Relaxed structures from a DFT study of interstitial H near the interface of amorphous Al2O3 on amorphous InGa3Zn2O8

They can include metastable forms and reference structures, such as a clean host or a free molecule. Learned potentials proposed many of the starting structures, and made any amorphous part.

A periodic cell (Al52Ga30HIn10O158Zn20, net moment 1 μB), relaxed in r2SCAN:
271
Lattice="11 0 0 0 11 0 0 0 25.3497" pbc="T T T"
O 7.845 9.398 0.21
Ga 8.314 3.946 0.305
O 0.261 9.911 0.272
In 2.465 3.908 0.512
Zn 7.558 0.342 0.673
Zn 3.588 0.672 0.702
O 5.545 7.193 0.682
Ga 9.563 9.102 0.929
Ga 5.497 5.238 0.99
Ga 3.42 7.363 1.006
O 8.955 5.494 1.136
O 5.781 3.203 1.214
O 3.647 5.483 1.175
O 1.498 7.747 1.193
In 10.991 6.205 1.283
O 8.968 2.833 1.617
O 2.984 2.271 1.695
Zn 10.907 2.849 1.746
O 3.283 10.068 1.702
O 0.348 0.974 1.785
Zn 1.419 9.724 1.908
O 6.26 0.357 2.146
O 8.974 10.571 2.109
O 0.821 4.442 2.299
O 9.847 7.808 2.321
Ga 6.023 2.091 2.623
O 5.995 5.524 2.801
Zn 8.286 6.41 2.769
O 3.918 7.811 2.788
O 7.23 8.016 3.02
Ga 10.256 0.361 3.195
Zn 8.715 3.645 3.329
Ga 5.613 7.3 3.359
Ga 3.84 9.833 3.433
In 7.277 10.027 3.447
Ga 2.823 1.997 3.479
O 0.369 9.824 3.606
O 0.927 6.699 3.81
O 7.271 2.446 3.932
O 4.641 2.535 3.87
Zn 4.776 4.576 3.924
Ga 10.698 8.064 3.959
O 2.86 0.315 4.112
Ga 1.272 4.795 4.073
O 9.994 1.908 4.25
O 8.718 5.255 4.291
Zn 2.764 7.128 4.32
O 5.415 9.743 4.371
O 1.749 2.942 4.583
O 3.099 5.218 4.67
O 8.706 10.696 4.871
O 2.952 8.892 5.042
Zn 1.607 10.329 5.135
Ga 8.304 1.527 5.21
O 5.192 7.215 5.179
Ga 5.483 2.442 5.573
O 5.902 4.253 5.617
O 10.038 7.993 5.638
O 0.516 4.709 5.811
Zn 10.697 2.914 5.872
Ga 4.628 8.846 5.973
O 6.649 1.116 6.085
In 7.815 5.007 6.206
Zn 4.812 5.846 6.417
O 8.741 2.883 6.485
In 2.434 3.868 6.548
Zn 10.754 6.327 6.601
O 4.035 2.424 6.733
In 9.134 9.582 6.673
O 0.568 10.291 6.702
O 4.545 10.441 6.987
O 7.099 9.151 7.182
O 0.947 2.461 7.428
Ga 6.328 10.802 7.389
O 9.191 5.758 7.495
O 1.334 7.051 7.491
O 6.334 5.991 7.648
Zn 1.527 0.606 7.734
O 3.653 5.088 7.753
O 4.233 8.037 7.777
Ga 0.864 8.749 7.789
O 8.84 0.261 8.042
Ga 4.443 1.911 8.446
In 8.037 2.225 8.467
O 10.119 8.901 8.501
O 6.129 1.166 8.689
Zn 2.914 6.715 8.683
Ga 3.873 9.776 8.667
In 6.207 7.814 8.759
O 3.145 0.726 8.889
O 2.05 9.491 8.933
Ga 5.473 4.819 8.952
O 7.146 3.996 9.142
Ga 0.38 2.726 9.209
Zn 8.8 5.119 9.25
O 9.659 3.217 9.509
O 5.506 9.694 9.616
O 0.255 0.862 9.703
O 4.524 3.281 9.665
Ga 9.603 10.895 9.739
O 1.653 3.945 9.781
Ga 9.518 7.901 9.92
O 4.899 6.3 9.957
O 7.793 7.318 10
Zn 1.907 0.027 10.351
O 10.103 6.231 10.356
Zn 6.32 0.226 10.55
O 8.224 0.971 10.546
O 2.208 6.929 10.631
Ga 3.102 3.337 10.812
O 9.801 9.459 11.004
In 0.812 5.416 11.111
O 3.02 9.828 11.332
O 2.474 1.751 11.53
In 9.145 2.573 11.616
Zn 7.834 6.279 11.711
Ga 4.42 6.373 11.737
O 0.017 3.517 11.926
Ga 2.227 8.314 11.887
O 5.343 1.024 12.046
O 3.532 4.675 12.034
O 8.246 4.451 12.154
O 6.078 6.857 12.434
Zn 3.687 0.197 12.512
O 10.31 1.101 12.823
Ga 1.094 1.553 12.792
Ga 9.864 9.07 12.832
O 3.512 7.482 12.985
O 8.524 7.78 13.007
O 0.665 8.329 12.984
O 0.683 5.636 13.248
Ga 6.201 1.868 13.386
O 1.981 0.072 13.516
Ga 6.753 8.215 13.513
O 8.047 2.111 13.625
Al 0.098 4.046 13.62
O 6.007 3.675 13.665
Zn 4.13 4.14 13.747
Al 7.855 4.057 13.827
O 6.579 10.003 13.763
O 1.325 2.859 14.05
Al 0.755 7.047 14.238
O 9.75 10.013 14.41
Ga 9.479 0.937 14.558
O 9.609 4.042 14.555
Al 3.757 7.498 14.803
O 7.526 5.536 14.864
O 4.225 5.707 15.017
O 5.545 1.354 15.106
O 5.819 7.593 15.109
O 3.392 9.289 15.108
Al 2.036 10.474 15.144
O 2.117 6.791 15.275
O 10.394 7.296 15.295
Al 6.504 10.834 15.283
O 3.328 3.426 15.494
Al 5.883 5.789 15.639
Al 8.852 6.494 15.674
Al 1.522 2.503 15.817
O 8.11 0.331 15.88
O 10.618 1.885 15.87
Al 2.59 5.127 15.877
Al 9.998 9.001 15.907
O 2.369 0.952 16.04
Al 4.834 2.689 16.148
O 0.904 4.27 16.124
O 8.327 8.195 16.09
O 0.711 9.671 16.066
Al 9.969 3.579 16.33
O 5.863 4.116 16.465
O 5.784 9.812 16.504
Al 6.645 8.218 16.706
Al 4.117 9.364 16.739
O 8.225 2.865 16.781
O 9.136 5.2 16.884
O 4.146 7.655 17.043
Al 7.469 4.433 17.157
O 6.777 6.338 17.226
Al 8.083 1.229 17.404
O 2.733 5.31 17.623
O 4.404 1.977 17.665
O 2.973 10.202 17.669
O 1.653 2.524 17.8
Al 1.215 9.621 17.797
Al 2.786 1.035 17.92
O 10.422 3.457 18.188
Al 1.282 4.339 18.217
Al 2.968 6.981 18.162
O 10.262 9.096 18.152
O 6.647 0.695 18.3
O 1.5 7.957 18.259
O 6.918 8.586 18.438
O 9.448 0.827 18.461
Al 0.03 1.798 18.529
O 0.97 0.198 18.604
O 0.233 5.75 18.572
O 7.781 4.443 18.935
Al 9.621 5.017 18.904
Al 7.308 6.936 18.934
Al 10.82 7.44 18.952
O 9.03 6.781 19.071
Al 5.232 1.624 19.216
Al 6.449 10.133 19.345
H 7.47 3.616 19.37
Al 9.524 10.266 19.352
O 3.478 0.974 19.668
O 4.825 9.363 19.677
O 3.568 6.788 19.799
O 1.924 4.256 20.041
O 6.061 6.329 20.037
O 6.104 2.985 20.176
O 8.012 10.1 20.22
O 0.524 1.899 20.26
Al 1.037 0.156 20.492
O 5.773 0.513 20.566
Al 4.986 7.82 20.648
O 2.172 9.758 20.591
O 9.851 4.729 20.663
O 0.207 7.518 20.685
Al 3.851 10.5 20.661
Al 5.987 4.713 20.784
Al 2.931 5.511 20.81
O 10.486 10.342 20.794
Al 1.353 3.054 21.23
O 4.318 4.594 21.459
Al 0.077 5.857 21.543
Al 1.776 8.187 21.549
Al 6.67 1.701 21.622
O 6.391 8.454 21.58
O 1.827 6.284 21.928
O 3.659 8.209 21.885
Al 7.636 9.59 21.897
O 8.331 2.405 21.98
Al 8.927 4.289 22.129
O 7.224 4.918 22.086
O 1.058 0.405 22.286
O 2.705 2.454 22.278
O 0.465 4.005 22.399
O 3.969 10.951 22.469
Al 10.659 10.218 22.619
O 7.012 0.11 22.742
Al 4.123 3.383 22.748
O 9.136 9.098 22.749
O 9.779 6.01 22.789
O 5.662 2.522 22.855
O 0.859 8.85 23.039
Al 2.528 0.818 23.054
O 5.04 6.365 23.377
Al 6.63 5.812 23.511
Al 4.257 7.891 23.487
Al 5.405 10.8 23.54
Al 8.787 1.804 23.602
Al 9.286 7.501 23.568
O 10.044 0.583 23.922
O 9.324 3.638 23.947
Al 0.11 3.98 24.091
O 7.626 7.146 24.084
O 5.425 9.133 24.129
O 4.057 3.492 24.489
O 2.924 8.008 24.625
O 2.147 0.555 24.713
Al 5.729 2.602 24.789
Al 1.104 8.403 24.787
O 5.142 0.876 24.901
O 7.552 1.959 24.867
O 6.687 4.617 24.859
O 0.946 5.204 25
O 10.324 7.714 24.986
O 0.572 2.619 25.116
Al 6.619 8.234 25.1
Al 0.453 0.765 25.274

A periodic cell (Al52Ga30HIn10O158Zn20, charge -1), relaxed in r2SCAN:
271
Lattice="11 0 0 0 11 0 0 0 25.3497" pbc="T T T"
O 7.856 9.377 0.239
Ga 8.341 3.94 0.325
O 0.283 9.923 0.291
In 2.516 3.916 0.451
Zn 7.471 0.29 0.628
Zn 3.595 0.684 0.683
Ga 5.537 5.253 0.949
O 5.679 7.228 0.863
Ga 9.582 9.104 0.936
Ga 3.383 7.361 1.025
O 5.811 3.179 1.214
O 3.684 5.501 1.158
O 8.966 5.489 1.185
In 10.984 6.208 1.24
O 1.487 7.748 1.205
O 3.002 2.298 1.687
O 9 2.836 1.652
Zn 10.947 2.884 1.712
O 3.286 10.113 1.735
O 0.372 1.002 1.771
Zn 1.435 9.728 1.909
O 8.993 10.548 2.149
O 6.277 0.337 2.178
O 0.814 4.486 2.316
O 9.877 7.802 2.339
Ga 6.05 2.079 2.626
O 6.015 5.478 2.797
Zn 8.329 6.396 2.826
O 3.909 7.835 2.782
Ga 10.29 0.383 3.16
Ga 5.627 7.28 3.231
O 7.287 7.98 3.191
Zn 8.72 3.627 3.352
Ga 2.835 2.014 3.466
Ga 3.853 9.863 3.456
In 7.304 10.01 3.466
O 0.389 9.844 3.614
O 4.662 2.529 3.876
Zn 4.802 4.567 3.927
O 0.988 6.731 3.885
O 7.279 2.411 3.971
Ga 10.738 8.076 3.964
O 2.87 0.348 4.137
Ga 1.286 4.824 4.077
O 10.007 1.862 4.285
O 8.733 5.212 4.343
Zn 2.84 7.135 4.369
O 5.429 9.794 4.393
O 1.752 2.947 4.574
O 3.123 5.193 4.682
O 8.672 10.667 4.946
O 5.128 7.22 5.103
O 2.967 8.928 5.055
Zn 1.616 10.354 5.145
Ga 8.322 1.497 5.248
Ga 5.51 2.43 5.574
O 5.92 4.244 5.637
O 10.057 7.988 5.637
O 0.54 4.703 5.822
Zn 10.719 2.915 5.871
Ga 4.66 8.859 5.962
O 6.674 1.14 6.168
In 7.819 4.975 6.258
Zn 4.822 5.881 6.391
O 8.785 2.844 6.519
In 2.46 3.859 6.527
Zn 10.77 6.325 6.608
O 4.055 2.421 6.734
In 9.129 9.544 6.703
O 0.566 10.291 6.702
O 4.566 10.445 6.998
O 7.093 9.14 7.207
O 0.97 2.465 7.445
Ga 6.338 10.795 7.446
O 9.227 5.712 7.506
O 1.386 7.04 7.455
O 6.327 6.026 7.628
O 3.673 5.087 7.73
Zn 1.494 0.588 7.778
O 4.242 8.041 7.777
Ga 0.883 8.728 7.763
O 8.836 0.223 8.101
O 10.14 8.797 8.444
Ga 4.444 1.909 8.451
In 8.048 2.21 8.501
O 6.126 1.17 8.735
Zn 2.921 6.701 8.712
Ga 3.873 9.776 8.664
In 6.194 7.81 8.793
O 3.15 0.718 8.88
Ga 5.447 4.823 8.914
O 2.045 9.502 8.913
O 7.137 4.005 9.021
Ga 0.39 2.75 9.221
Zn 8.795 5.142 9.287
O 9.667 3.225 9.541
O 5.518 9.714 9.614
O 0.265 0.87 9.686
O 4.51 3.291 9.655
O 1.646 3.961 9.813
Ga 9.591 10.954 9.811
O 4.866 6.283 9.944
O 7.826 7.26 9.944
Ga 9.541 7.891 9.916
O 10.149 6.234 10.345
Zn 1.927 0.031 10.369
Zn 6.291 0.26 10.603
O 8.214 1.026 10.57
O 2.207 6.911 10.656
Ga 3.105 3.338 10.835
O 9.816 9.474 10.962
In 0.801 5.398 11.205
O 3.02 9.8 11.326
O 2.459 1.732 11.476
In 9.179 2.622 11.683
Zn 7.808 6.325 11.744
Ga 4.382 6.369 11.749
Ga 2.207 8.303 11.928
O 5.306 1.049 12.081
O 0.048 3.53 12.052
O 8.214 4.481 12.093
O 3.533 4.656 12.064
O 6.041 6.943 12.349
Zn 3.679 0.162 12.549
O 10.305 1.06 12.761
Ga 1.077 1.572 12.757
Ga 9.85 9.103 12.822
O 8.465 7.877 12.905
O 3.486 7.477 13.005
O 0.621 8.326 12.985
O 0.694 5.668 13.289
Ga 6.187 1.893 13.431
O 1.952 0.063 13.479
Ga 6.702 8.253 13.514
O 8.042 2.121 13.59
O 6.006 3.707 13.592
O 6.52 10.052 13.741
Al 0.213 4.075 13.838
Zn 4.126 4.112 13.813
Al 7.849 4.128 13.799
O 1.469 2.811 14.003
Al 0.691 7.074 14.298
O 9.734 10.027 14.392
Ga 9.467 0.949 14.53
O 9.568 4.051 14.513
O 7.505 5.657 14.72
Al 3.744 7.516 14.846
O 4.193 5.707 15.022
O 5.736 7.632 15.051
O 3.359 9.327 15.095
Al 2 10.495 15.124
O 5.538 1.388 15.161
O 2.084 6.829 15.294
O 10.3 7.285 15.331
Al 6.473 10.838 15.292
O 3.322 3.422 15.588
Al 5.902 5.792 15.599
O 8.103 0.32 15.829
O 10.63 1.91 15.776
Al 1.54 2.499 15.8
O 0.835 4.302 15.806
Al 8.716 6.508 15.774
Al 2.545 5.145 15.862
Al 9.937 9.016 15.925
O 0.682 9.661 16.012
O 2.355 0.942 16.057
O 8.249 8.267 16.054
Al 4.801 2.669 16.287
Al 9.908 3.604 16.293
O 5.86 4.13 16.365
O 5.722 9.818 16.49
O 8.294 2.813 16.703
Al 6.579 8.239 16.717
Al 4.054 9.394 16.742
O 8.993 5.156 16.91
O 4.055 7.672 16.999
O 6.706 6.441 17.111
Al 8.099 1.203 17.36
Al 7.323 4.127 17.407
O 2.619 5.31 17.607
O 2.93 10.202 17.717
O 4.349 1.864 17.811
O 1.61 2.595 17.754
Al 1.153 9.641 17.752
Al 2.692 1.028 18.01
H 6.515 2.808 18.07
O 10.396 3.502 18.145
Al 2.894 6.992 18.141
O 10.225 9.152 18.085
O 6.744 0.504 18.233
O 1.433 7.975 18.215
Al 1.258 4.344 18.369
O 0.892 0.238 18.495
O 9.422 0.864 18.458
Al 10.969 1.837 18.528
O 6.878 8.539 18.451
O 0.196 5.756 18.582
Al 9.517 5.098 18.864
Al 7.289 6.81 18.857
Al 10.794 7.469 18.936
Al 5.689 1.781 19.035
O 7.588 4.806 19.046
O 9.045 6.899 19.001
Al 6.43 10.067 19.332
Al 9.524 10.304 19.343
O 4.789 9.36 19.689
O 3.506 6.794 19.764
O 2.918 0.912 19.872
O 1.959 4.235 20.084
O 6.026 6.433 20.067
O 0.443 1.938 20.235
O 8.005 10.113 20.225
O 6.169 2.95 20.347
Al 1.2 0.203 20.4
O 5.636 0.572 20.428
Al 6.275 4.727 20.575
O 9.831 4.78 20.62
Al 4.975 7.829 20.642
O 2.179 9.651 20.613
Al 3.828 10.56 20.617
O 0.208 7.516 20.675
O 10.566 10.373 20.726
Al 3.007 5.498 20.829
Al 1.36 2.996 21.237
O 4.451 4.66 21.45
Al 0.072 5.863 21.485
Al 1.795 8.137 21.529
Al 6.645 1.712 21.62
O 6.337 8.507 21.653
O 1.816 6.221 21.916
O 3.669 8.069 21.922
Al 7.643 9.589 21.885
O 8.361 2.392 22.019
Al 8.989 4.236 22.096
O 7.311 4.943 22.073
O 1.104 0.445 22.238
O 2.738 2.521 22.327
O 0.362 3.908 22.368
Al 10.725 10.235 22.525
O 3.981 10.934 22.466
O 6.974 0.109 22.683
Al 4.211 3.433 22.705
O 9.167 9.12 22.72
O 9.86 6.006 22.811
O 5.687 2.484 22.919
Al 2.564 0.852 23.024
O 0.876 8.849 23.036
Al 6.685 5.795 23.486
Al 9.334 7.514 23.531
Al 4.284 7.882 23.517
Al 5.407 10.773 23.526
Al 8.827 1.813 23.624
O 5.1 6.376 23.641
O 10.095 0.598 23.922
O 9.338 3.639 24.008
Al 0.119 3.995 24.072
O 7.679 7.144 24.068
O 5.432 9.128 24.187
O 4.115 3.514 24.481
O 2.171 0.567 24.691
O 2.942 8.034 24.66
Al 5.754 2.572 24.788
Al 1.113 8.428 24.777
O 5.188 0.832 24.931
O 7.583 1.924 24.889
O 6.742 4.618 24.876
O 0.979 5.21 24.984
O 10.333 7.731 24.991
O 0.616 2.646 25.118
Al 6.647 8.194 25.093
Al 0.475 0.777 25.244

A periodic cell (Al52Ga30HIn10O158Zn20, charge -1), relaxed in r2SCAN:
271
Lattice="11 0 0 0 11 0 0 0 25.3497" pbc="T T T"
O 7.834 9.349 0.227
Ga 8.327 3.917 0.268
O 0.287 9.91 0.295
In 2.516 3.886 0.399
Zn 7.352 0.258 0.562
Zn 3.62 0.67 0.677
O 5.621 7.184 0.76
Ga 5.539 5.233 0.941
Ga 9.568 9.105 0.932
Ga 3.419 7.327 1.002
O 3.677 5.456 1.135
O 8.926 5.494 1.123
O 5.804 3.189 1.197
In 10.966 6.199 1.242
O 1.502 7.724 1.2
O 8.998 2.857 1.633
O 3.001 2.29 1.67
Zn 10.939 2.884 1.699
O 3.287 10.108 1.737
O 0.362 1.003 1.77
Zn 1.44 9.685 1.911
O 8.985 10.529 2.146
O 6.259 0.346 2.184
O 0.766 4.488 2.336
O 9.859 7.789 2.33
Ga 6.049 2.095 2.616
O 5.996 5.493 2.793
Zn 8.295 6.388 2.774
O 3.912 7.808 2.775
O 7.256 7.981 3.131
Ga 10.279 0.375 3.151
Zn 8.715 3.65 3.324
Ga 5.61 7.279 3.306
Ga 2.823 2.014 3.45
Ga 3.849 9.869 3.458
In 7.295 10.007 3.451
O 0.379 9.831 3.605
O 4.65 2.538 3.862
Zn 4.769 4.573 3.91
O 0.95 6.729 3.901
O 7.277 2.439 3.953
Ga 10.7 8.074 3.966
O 2.863 0.351 4.139
Ga 1.26 4.82 4.084
O 9.999 1.854 4.284
O 8.713 5.234 4.321
Zn 2.799 7.14 4.343
O 5.423 9.763 4.391
O 1.75 2.95 4.569
O 3.102 5.207 4.683
O 8.649 10.67 4.939
O 2.953 8.925 5.04
O 5.133 7.215 5.147
Zn 1.598 10.354 5.136
Ga 8.302 1.505 5.228
Ga 5.484 2.444 5.567
O 5.896 4.257 5.628
O 10.015 7.99 5.638
O 0.514 4.69 5.829
Zn 10.7 2.898 5.873
Ga 4.627 8.853 5.976
O 6.642 1.137 6.124
In 7.8 4.98 6.234
Zn 4.788 5.863 6.413
O 8.756 2.847 6.512
In 2.437 3.857 6.531
Zn 10.741 6.324 6.599
O 4.043 2.436 6.74
In 9.116 9.566 6.706
O 0.529 10.29 6.683
O 4.531 10.446 6.993
O 7.077 9.159 7.203
O 0.956 2.449 7.445
O 1.353 7.048 7.443
Ga 6.304 10.809 7.411
O 9.197 5.71 7.5
O 6.303 6.017 7.647
Zn 1.483 0.563 7.787
O 3.631 5.091 7.75
O 4.208 8.044 7.794
Ga 0.849 8.73 7.758
O 8.845 0.243 8.102
Ga 4.436 1.928 8.459
In 8.042 2.221 8.508
O 10.115 8.813 8.466
O 6.122 1.182 8.707
Zn 2.869 6.696 8.728
Ga 3.851 9.786 8.675
In 6.18 7.823 8.784
O 3.148 0.74 8.897
Ga 5.439 4.836 8.947
O 2.01 9.56 8.868
O 7.122 4.008 9.069
Ga 0.372 2.747 9.216
Zn 8.773 5.142 9.284
O 9.656 3.23 9.552
O 5.501 9.719 9.603
O 0.254 0.881 9.707
O 4.492 3.305 9.668
O 1.605 3.966 9.836
Ga 9.588 10.951 9.812
Ga 9.52 7.914 9.948
O 4.852 6.304 9.969
O 7.795 7.316 9.97
Zn 1.919 0.061 10.379
O 10.072 6.232 10.388
Zn 6.301 0.242 10.568
O 8.207 1.026 10.571
O 2.067 6.931 10.615
Ga 3.075 3.358 10.838
O 9.824 9.493 10.991
In 0.731 5.382 11.242
O 3.011 9.796 11.285
O 2.445 1.755 11.51
In 9.176 2.598 11.709
Zn 7.885 6.328 11.757
Ga 4.466 6.369 11.783
Ga 2.199 8.293 11.888
O 5.309 1.007 12.04
O 3.519 4.692 12.048
O 0.015 3.516 12.117
O 8.256 4.478 12.132
O 6.111 6.917 12.405
Zn 3.676 0.149 12.527
O 10.276 1.004 12.813
Ga 1.044 1.544 12.774
O 8.534 7.885 12.932
Ga 9.878 9.164 12.871
O 3.52 7.499 12.957
O 0.643 8.357 13
O 0.617 5.664 13.323
Ga 6.191 1.866 13.373
O 1.967 0.042 13.471
O 6.008 3.689 13.515
O 8.032 2.108 13.616
Ga 6.786 8.242 13.557
Zn 4.146 4.129 13.765
Al 7.829 4.121 13.816
O 6.605 10.041 13.771
Al 0.159 4.078 13.95
O 1.325 2.737 14.069
Al 0.718 7.093 14.294
O 9.699 10.035 14.489
Ga 9.436 0.954 14.613
O 9.501 3.999 14.64
O 7.541 5.676 14.72
Al 3.786 7.533 14.807
O 4.233 5.728 14.977
O 5.501 1.346 15.063
O 5.793 7.623 15.086
O 3.43 9.342 15.077
Al 2.044 10.491 15.123
O 2.136 6.862 15.254
Al 6.49 10.845 15.307
O 10.354 7.301 15.35
O 3.329 3.433 15.482
Al 5.934 5.782 15.569
Al 1.517 2.55 15.832
O 0.919 4.352 15.791
Al 2.586 5.169 15.825
Al 8.803 6.471 15.766
O 8.049 0.433 15.933
O 10.486 1.939 15.947
O 2.318 0.972 16.036
Al 9.976 8.993 15.992
O 0.733 9.656 16.018
Al 4.815 2.674 16.131
O 8.283 8.197 16.116
O 5.896 4.077 16.227
Al 9.65 3.557 16.462
O 5.793 9.8 16.517
Al 4.122 9.383 16.733
Al 6.608 8.184 16.763
O 9.066 5.214 16.967
O 4.115 7.671 17.002
O 8.011 2.914 17.158
O 6.684 6.325 17.197
Al 8.005 1.214 17.533
O 4.429 1.934 17.649
Al 6.974 4.369 17.642
O 2.664 5.325 17.576
O 2.973 10.227 17.64
O 1.646 2.602 17.75
Al 1.225 9.651 17.749
Al 2.784 1.052 17.907
Al 2.961 6.987 18.143
O 10.283 9.154 18.071
O 10.42 3.492 18.186
O 1.508 7.995 18.247
Al 1.29 4.364 18.322
O 6.603 0.569 18.366
O 9.443 0.827 18.494
Al 0.008 1.821 18.507
O 6.937 8.523 18.48
O 0.994 0.238 18.562
H 5.521 4.379 18.649
O 0.244 5.768 18.576
Al 9.567 5.108 18.893
Al 7.378 6.836 18.986
Al 10.871 7.464 18.96
O 9.128 6.944 19.087
Al 5.247 1.555 19.241
O 7.737 4.86 19.18
Al 9.537 10.254 19.34
Al 6.446 10.026 19.408
O 4.78 9.318 19.622
O 3.473 0.97 19.666
O 3.554 6.791 19.773
O 1.978 4.248 20.05
O 6.086 6.467 20.143
O 0.564 1.91 20.229
O 6.172 2.773 20.238
O 8.048 10.092 20.236
Al 6.177 4.634 20.35
Al 1.087 0.165 20.459
O 5.724 0.378 20.635
Al 4.997 7.821 20.63
O 2.212 9.767 20.605
O 9.932 4.744 20.652
O 0.289 7.516 20.693
Al 3.908 10.498 20.665
Al 3.042 5.482 20.809
O 10.542 10.323 20.759
Al 1.409 3.034 21.224
O 4.455 4.567 21.372
Al 0.147 5.835 21.538
Al 1.831 8.165 21.531
Al 6.71 1.665 21.585
O 6.322 8.616 21.616
O 1.9 6.241 21.927
O 3.678 8.179 21.89
Al 7.679 9.607 21.908
O 8.397 2.35 21.967
Al 8.924 4.216 22.029
O 7.256 4.861 21.992
O 2.781 2.436 22.24
O 1.075 0.427 22.269
O 0.526 3.964 22.398
O 3.974 10.916 22.51
Al 4.24 3.362 22.641
Al 10.707 10.203 22.585
O 9.181 9.083 22.739
O 7.103 0.114 22.791
O 9.887 5.991 22.819
O 5.716 2.422 22.879
Al 2.553 0.824 23.038
O 0.903 8.85 23.043
Al 6.645 5.753 23.384
O 5.072 6.38 23.484
Al 9.324 7.473 23.542
Al 4.276 7.898 23.488
Al 5.449 10.779 23.508
Al 8.798 1.756 23.592
O 10.082 0.561 23.93
O 9.336 3.615 23.937
O 7.649 7.101 24.009
Al 0.102 3.998 24.06
O 5.44 9.126 24.163
O 4.105 3.459 24.417
O 2.948 8.016 24.647
O 2.172 0.572 24.707
Al 5.771 2.589 24.756
O 6.701 4.589 24.81
Al 1.121 8.405 24.784
O 5.244 0.818 24.944
O 7.593 1.954 24.889
O 0.961 5.197 25
O 10.328 7.725 24.993
Al 6.64 8.159 25.049
O 0.6 2.636 25.101
Al 0.47 0.769 25.255
